Relaxed structures: SrCa3Au4

In SrCa3Au4, every Ca atom was replaced by Cd or Ba. Each began in the structure of SrCa3Au4, and the atoms and the lattice relaxed within its symmetry.

SrCa3Au4 (P3m1), relaxed in PBEsol (our DFT code):
{"group": "P3m1", "cell": {"a": 4.715, "c": 12.025}, "sites": [["Au", "1a", 0, 0, 0.5721], ["Au", "1b", "1/3", "2/3", 0.1915], ["Au", "1c", "2/3", "1/3", 0.1592], ["Au", "1c", "2/3", "1/3", 0.6047], ["Ca", "1a", 0, 0, 0.2906], ["Ca", "1b", "1/3", "2/3", 0.467], ["Ca", "1b", "1/3", "2/3", 0.7319], ["Sr", "1a", 0, 0, 0.01]]}

SrCd3Au4 (P3m1), relaxed in PBEsol (our DFT code):
{"group": "P3m1", "cell": {"a": 4.646, "c": 9.379}, "sites": [["Au", "1a", 0, 0, 0.5861], ["Au", "1b", "1/3", "2/3", 0.1359], ["Au", "1c", "2/3", "1/3", 0.1818], ["Au", "1c", "2/3", "1/3", 0.6919], ["Cd", "1a", 0, 0, 0.2933], ["Cd", "1b", "1/3", "2/3", 0.4433], ["Cd", "1b", "1/3", "2/3", 0.7482], ["Sr", "1a", 0, 0, 0.9466]]}

SrCd3Au4 (P3m1), relaxed in MS-PBEl (VASP):
{"group": "P3m1", "cell": {"a": 4.658, "c": 9.804}, "sites": [["Au", "1a", 0, 0, 0.5814], ["Au", "1b", "1/3", "2/3", 0.1579], ["Au", "1c", "2/3", "1/3", 0.1638], ["Au", "1c", "2/3", "1/3", 0.6941], ["Cd", "1a", 0, 0, 0.2943], ["Cd", "1b", "1/3", "2/3", 0.4479], ["Cd", "1b", "1/3", "2/3", 0.7391], ["Sr", "1a", 0, 0, 0.9485]]}

SrCd3Au4 (P3m1), relaxed in HISS (our DFT code):
{"group": "P3m1", "cell": {"a": 4.698, "c": 9.652}, "sites": [["Au", "1a", 0, 0, 0.5849], ["Au", "1b", "1/3", "2/3", 0.1447], ["Au", "1c", "2/3", "1/3", 0.1799], ["Au", "1c", "2/3", "1/3", 0.6883], ["Cd", "1a", 0, 0, 0.2923], ["Cd", "1b", "1/3", "2/3", 0.4456], ["Cd", "1b", "1/3", "2/3", 0.7437], ["Sr", "1a", 0, 0, 0.9476]]}

SrBa3Au4 (P3m1), relaxed in PBEsol (our DFT code):
{"group": "P3m1", "cell": {"a": 4.786, "c": 15.361}, "sites": [["Au", "1a", 0, 0, 0.6355], ["Au", "1b", "1/3", "2/3", 0.1171], ["Au", "1c", "2/3", "1/3", 0.1184], ["Au", "1c", "2/3", "1/3", 0.635], ["Ba", "1a", 0, 0, 0.245], ["Ba", "1b", "1/3", "2/3", 0.5103], ["Ba", "1b", "1/3", "2/3", 0.7604], ["Sr", "1a", 0, 0, 0.0052]]}

SrBa3Au4 (P3m1), relaxed in MS-PBEl (VASP):
{"group": "P3m1", "cell": {"a": 4.828, "c": 16.108}, "sites": [["Au", "1a", 0, 0, 0.6353], ["Au", "1b", "1/3", "2/3", 0.1181], ["Au", "1c", "2/3", "1/3", 0.1188], ["Au", "1c", "2/3", "1/3", 0.635], ["Ba", "1a", 0, 0, 0.2421], ["Ba", "1b", "1/3", "2/3", 0.5134], ["Ba", "1b", "1/3", "2/3", 0.7571], ["Sr", "1a", 0, 0, 0.0072]]}

SrBa3Au4 (P3m1), relaxed in HSE06 (our DFT code):
{"group": "P3m1", "cell": {"a": 4.846, "c": 15.998}, "sites": [["Au", "1a", 0, 0, 0.6353], ["Au", "1b", "1/3", "2/3", 0.1172], ["Au", "1c", "2/3", "1/3", 0.1181], ["Au", "1c", "2/3", "1/3", 0.6351], ["Ba", "1a", 0, 0, 0.2448], ["Ba", "1b", "1/3", "2/3", 0.5104], ["Ba", "1b", "1/3", "2/3", 0.7602], ["Sr", "1a", 0, 0, 0.0059]]}

SrBa3Au4 (P3m1), relaxed in HISS (our DFT code):
{"group": "P3m1", "cell": {"a": 4.849, "c": 16.054}, "sites": [["Au", "1a", 0, 0, 0.6352], ["Au", "1b", "1/3", "2/3", 0.1174], ["Au", "1c", "2/3", "1/3", 0.1181], ["Au", "1c", "2/3", "1/3", 0.635], ["Ba", "1a", 0, 0, 0.2446], ["Ba", "1b", "1/3", "2/3", 0.5105], ["Ba", "1b", "1/3", "2/3", 0.7598], ["Sr", "1a", 0, 0, 0.0064]]}

SrBa3Au4 (P3m1), held on the lattice of SrCa3Au4, relaxed in r2SCAN (our DFT code):
{"group": "P3m1", "cell": {"a": 4.699, "c": 12.78}, "sites": [["Au", "1a", 0, 0, 0.6218], ["Au", "1b", "1/3", "2/3", 0.1296], ["Au", "1c", "2/3", "1/3", 0.1278], ["Au", "1c", "2/3", "1/3", 0.6224], ["Ba", "1a", 0, 0, 0.2788], ["Ba", "1b", "1/3", "2/3", 0.4764], ["Ba", "1b", "1/3", "2/3", 0.7721], ["Sr", "1a", 0, 0, 0.9981]]}

SrBa3Au4 (P3m1), held on the lattice of SrCa3Au4, relaxed in PBEsol (our DFT code):
{"group": "P3m1", "cell": {"a": 4.715, "c": 12.026}, "sites": [["Au", "1a", 0, 0, 0.624], ["Au", "1b", "1/3", "2/3", 0.1282], ["Au", "1c", "2/3", "1/3", 0.1263], ["Au", "1c", "2/3", "1/3", 0.6231], ["Ba", "1a", 0, 0, 0.2818], ["Ba", "1b", "1/3", "2/3", 0.474], ["Ba", "1b", "1/3", "2/3", 0.7762], ["Sr", "1a", 0, 0, 0.9933]]}

SrBa3Au4 (P3m1), held on the lattice of SrCa3Au4, relaxed in MS-PBEl (VASP):
{"group": "P3m1", "cell": {"a": 4.667, "c": 13.883}, "sites": [["Au", "1a", 0, 0, 0.631], ["Au", "1b", "1/3", "2/3", 0.1211], ["Au", "1c", "2/3", "1/3", 0.1223], ["Au", "1c", "2/3", "1/3", 0.6307], ["Ba", "1a", 0, 0, 0.262], ["Ba", "1b", "1/3", "2/3", 0.4936], ["Ba", "1b", "1/3", "2/3", 0.7696], ["Sr", "1a", 0, 0, 0.9966]]}

SrBa3Au4 (P3m1), held on the lattice of SrCa3Au4, relaxed in HISS (our DFT code):
{"group": "P3m1", "cell": {"a": 4.725, "c": 13.487}, "sites": [["Au", "1a", 0, 0, 0.6338], ["Au", "1b", "1/3", "2/3", 0.1175], ["Au", "1c", "2/3", "1/3", 0.119], ["Au", "1c", "2/3", "1/3", 0.6323], ["Ba", "1a", 0, 0, 0.2633], ["Ba", "1b", "1/3", "2/3", 0.492], ["Ba", "1b", "1/3", "2/3", 0.7749], ["Sr", "1a", 0, 0, 0.9943]]}
